Relaxed surfaces of RhTa3S6 (P6322)

Miller indices refer to the conventional cell with roughly a = 5.8 Å, c = 12.1 Å. A slab's termination, or an adsorbate's site, needn't be the most stable one. Unless it was free, the lattice is the bulk crystal's, which may come from another functional.

A (0001) slab with S6Ta3 beyond the crystal's formula (Rh2S18Ta9), relaxed in r2SCAN+rVV10:
29
Lattice="5.736 0 0 -2.868 4.9675 0 0 0 30.0291" pbc="T T F"
S 1.907 0.008 7.476
S 4.775 1.647 7.476
S 1.922 3.312 7.476
Ta 0 3.312 8.993
Ta 0 0 9.056
Ta 2.868 1.656 9.056
S 1.906 0.013 10.597
S 4.772 1.644 10.597
S 1.926 3.311 10.597
Rh 0 3.312 12.022
S 3.838 0.016 13.447
S 0.963 1.636 13.447
S 3.803 3.315 13.447
Ta 0 0 15.015
Ta 2.868 1.656 14.98
Ta 0 3.312 15.049
S 0.935 1.652 16.582
S -1.905 3.332 16.582
S 0.97 4.951 16.582
Rh 2.868 1.656 18.007
S -0.942 1.657 19.432
S 1.904 3.324 19.432
S -0.962 4.955 19.432
Ta 0 0 20.973
Ta 2.868 1.656 21.036
Ta 0 3.312 20.973
S -0.946 1.656 22.553
S 1.907 3.32 22.553
S -0.961 4.959 22.553
